Relaxed structures: P63/mmc WB2(0001) on P-6m2 WN(10-10)

8 cells of WB2(0001) on 7 of WN(10-10), with [11-20] along [0001]; the film is strained by −3.9% and −4.4% in the plane and +2.6% along its normal. The learned potential PET-MAD placed the film on the substrate, for up to three pairs of terminations. DFT then relaxed up to 6 Å on each side of the interface, with the rest of the substrate held and the rest of the film rigid, and the same atoms of each slab alone.

The interface (64 B, 35 N and 67 W atoms), relaxed in r2SCAN+rVV10:
166
Lattice="0 2.8878 0 -19.9142 0 0 0 0 38.4" pbc="T T F"
W -17.069 2.885 6.715
W -14.224 2.885 6.715
W -11.379 2.885 6.715
W -8.534 2.885 6.715
W -5.689 2.885 6.715
W -2.845 2.885 6.715
W 0 2.885 6.715
N -18.491 1.442 7.426
N -15.646 1.442 7.426
N -12.801 1.442 7.426
N -9.956 1.442 7.426
N -7.111 1.442 7.426
N -4.266 1.442 7.426
N -1.422 1.442 7.426
W -18.494 2.886 9.081
W -15.649 2.886 9.081
W -12.804 2.886 9.081
W -9.959 2.886 9.081
W -7.114 2.886 9.081
W -4.269 2.886 9.081
W -1.424 2.886 9.081
N -17.07 1.445 9.925
N -14.225 1.445 9.925
N -11.38 1.445 9.925
N -8.535 1.445 9.925
N -5.69 1.445 9.925
N -2.845 1.445 9.925
N 0 1.445 9.925
W -17.069 0 11.559
W -14.224 0 11.559
W -11.38 0 11.559
W -8.535 0 11.559
W -5.69 0 11.559
W -2.845 0 11.559
W 0 0 11.559
N -18.492 1.444 12.38
N -15.647 1.444 12.38
N -12.802 1.444 12.38
N -9.957 1.444 12.38
N -7.112 1.444 12.38
N -4.267 1.444 12.38
N -1.422 1.444 12.38
W -18.514 0.001 14.017
W -9.949 0.004 14.014
W -7.117 0.001 14.022
W -4.274 0 13.977
W -1.427 2.887 14.025
W -15.632 0.005 14.057
W -12.822 0.007 14.053
N -17.074 1.446 14.807
N -8.52 1.445 14.836
N -5.703 1.444 14.793
N -2.843 1.443 14.806
N -0.029 1.443 14.838
N -11.387 1.454 14.806
N -14.232 1.452 14.866
W -11.384 0.01 16.442
W -5.682 2.887 16.439
W -17.07 0 16.453
W -14.22 0.015 16.512
W -8.524 0.004 16.531
W -2.867 2.886 16.461
W -0.023 2.887 16.51
N -18.526 1.443 17.132
N -4.281 1.442 17.08
N -9.935 1.449 17.166
N -7.029 1.443 17.309
N -1.485 1.442 17.322
N -12.782 1.467 17.335
N -15.763 1.443 17.456
W -19.07 1.436 19.142
W -14.178 1.44 19.096
W -6.804 2.881 19.05
W -1.732 2.881 19.07
W -9.292 1.434 19.164
W -4.246 1.436 19.157
W -16.617 2.879 19.209
W -11.763 2.86 19.243
B -15.86 1.435 20.738
B -10.908 1.427 20.731
B -5.914 1.436 20.664
B -0.896 1.437 20.664
B -18.32 2.88 20.713
B -13.392 2.879 20.724
B -8.44 2.877 20.696
B -3.419 2.88 20.68
B -19.161 1.436 21.323
B -14.205 1.435 21.328
B -9.241 1.433 21.341
B -4.253 1.436 21.314
B -6.749 2.879 21.279
B -1.746 2.88 21.273
B -16.677 2.879 21.359
B -11.717 2.874 21.36
W -5.917 1.435 22.905
W -0.943 1.436 22.914
W -13.39 2.879 22.947
W -8.392 2.878 22.94
W -3.407 2.879 22.944
W -15.866 1.435 22.964
W -10.889 1.432 22.976
W -18.352 2.879 22.953
B -19.188 1.435 24.616
B -17.526 1.434 24.616
B -14.209 1.435 24.616
B -12.548 1.434 24.616
B -9.231 1.435 24.616
B -7.569 1.434 24.616
B -4.252 1.435 24.616
B -2.591 1.434 24.616
B -16.698 2.879 24.616
B -15.037 2.878 24.616
B -11.72 2.879 24.616
B -10.058 2.878 24.616
B -6.741 2.879 24.616
B -5.08 2.878 24.616
B -1.763 2.879 24.616
B -0.101 2.878 24.616
W -15.868 1.435 26.294
W -10.89 1.435 26.294
W -5.911 1.435 26.294
W -0.933 1.435 26.294
W -18.358 2.879 26.294
W -13.379 2.879 26.294
W -8.4 2.879 26.294
W -3.422 2.879 26.294
B -19.184 1.433 27.866
B -14.206 1.433 27.866
B -9.227 1.433 27.866
B -4.249 1.433 27.866
B -16.695 2.877 27.866
B -11.716 2.877 27.866
B -6.738 2.877 27.866
B -1.759 2.877 27.866
B -15.869 1.434 28.5
B -10.89 1.434 28.5
B -5.912 1.434 28.5
B -0.933 1.434 28.5
B -18.358 2.878 28.5
B -13.379 2.878 28.5
B -8.401 2.878 28.5
B -3.422 2.878 28.5
W -19.183 1.436 30.118
W -14.204 1.436 30.118
W -9.226 1.436 30.118
W -4.247 1.436 30.118
W -16.694 2.88 30.118
W -11.715 2.88 30.118
W -6.736 2.88 30.118
W -1.758 2.88 30.118
B -17.526 1.435 31.757
B -15.864 1.435 31.758
B -12.547 1.435 31.757
B -10.886 1.435 31.758
B -7.569 1.435 31.757
B -5.907 1.435 31.758
B -2.59 1.435 31.757
B -0.929 1.435 31.758
B -18.354 2.879 31.758
B -15.036 2.879 31.757
B -13.375 2.879 31.758
B -10.058 2.879 31.757
B -8.396 2.879 31.758
B -5.079 2.879 31.757
B -3.418 2.879 31.758
B -0.101 2.879 31.757

The strained slab of P63/mmc WB2(0001) alone (64 B and 32 W atoms), relaxed in r2SCAN+rVV10:
96
Lattice="0 2.8878 0 -19.9142 0 0 0 0 25.6" pbc="T T F"
W -19.216 1.436 6.484
W -14.238 1.436 6.484
W -9.259 1.436 6.484
W -4.28 1.436 6.484
W -16.727 2.88 6.484
W -11.748 2.88 6.484
W -6.77 2.88 6.484
W -1.791 2.88 6.484
B -15.9 1.436 8.013
B -10.921 1.436 8.013
B -5.943 1.436 8.013
B -0.964 1.436 8.013
B -18.389 2.88 8.013
B -13.41 2.88 8.013
B -8.432 2.88 8.013
B -3.453 2.88 8.013
B -19.215 1.436 8.627
B -14.236 1.436 8.627
B -9.258 1.436 8.627
B -4.279 1.436 8.627
B -16.725 2.88 8.627
B -11.747 2.88 8.627
B -6.768 2.88 8.627
B -1.79 2.88 8.627
W -15.899 1.437 10.252
W -10.92 1.437 10.252
W -5.942 1.437 10.252
W -0.963 1.437 10.252
W -18.388 2.88 10.252
W -13.41 2.88 10.252
W -8.431 2.88 10.252
W -3.453 2.88 10.252
B -19.222 1.437 11.931
B -17.561 1.436 11.931
B -14.244 1.437 11.931
B -12.582 1.436 11.931
B -9.265 1.437 11.931
B -7.604 1.436 11.931
B -4.287 1.437 11.931
B -2.625 1.436 11.931
B -16.733 2.881 11.931
B -15.071 2.88 11.931
B -11.754 2.881 11.931
B -10.093 2.88 11.931
B -6.776 2.881 11.931
B -5.114 2.88 11.931
B -1.797 2.881 11.931
B -0.136 2.88 11.931
W -15.903 1.437 13.609
W -10.924 1.437 13.609
W -5.946 1.437 13.609
W -0.967 1.437 13.609
W -18.392 2.881 13.609
W -13.414 2.881 13.609
W -8.435 2.881 13.609
W -3.456 2.881 13.609
B -19.219 1.435 15.181
B -14.24 1.435 15.181
B -9.262 1.435 15.181
B -4.283 1.435 15.181
B -16.729 2.879 15.181
B -11.751 2.879 15.181
B -6.772 2.879 15.181
B -1.794 2.879 15.181
B -15.903 1.436 15.816
B -10.925 1.436 15.816
B -5.946 1.436 15.816
B -0.968 1.436 15.816
B -18.392 2.88 15.816
B -13.414 2.88 15.816
B -8.435 2.88 15.816
B -3.457 2.88 15.816
W -19.217 1.438 17.433
W -14.239 1.438 17.433
W -9.26 1.438 17.433
W -4.282 1.438 17.433
W -16.728 2.882 17.433
W -11.749 2.882 17.433
W -6.771 2.882 17.433
W -1.792 2.882 17.433
B -17.56 1.437 19.073
B -15.899 1.437 19.074
B -12.582 1.437 19.073
B -10.92 1.437 19.074
B -7.603 1.437 19.073
B -5.942 1.437 19.074
B -2.625 1.437 19.073
B -0.963 1.437 19.074
B -18.388 2.881 19.074
B -15.071 2.881 19.073
B -13.41 2.881 19.074
B -10.092 2.881 19.073
B -8.431 2.881 19.074
B -5.114 2.881 19.073
B -3.452 2.881 19.074
B -0.135 2.881 19.073
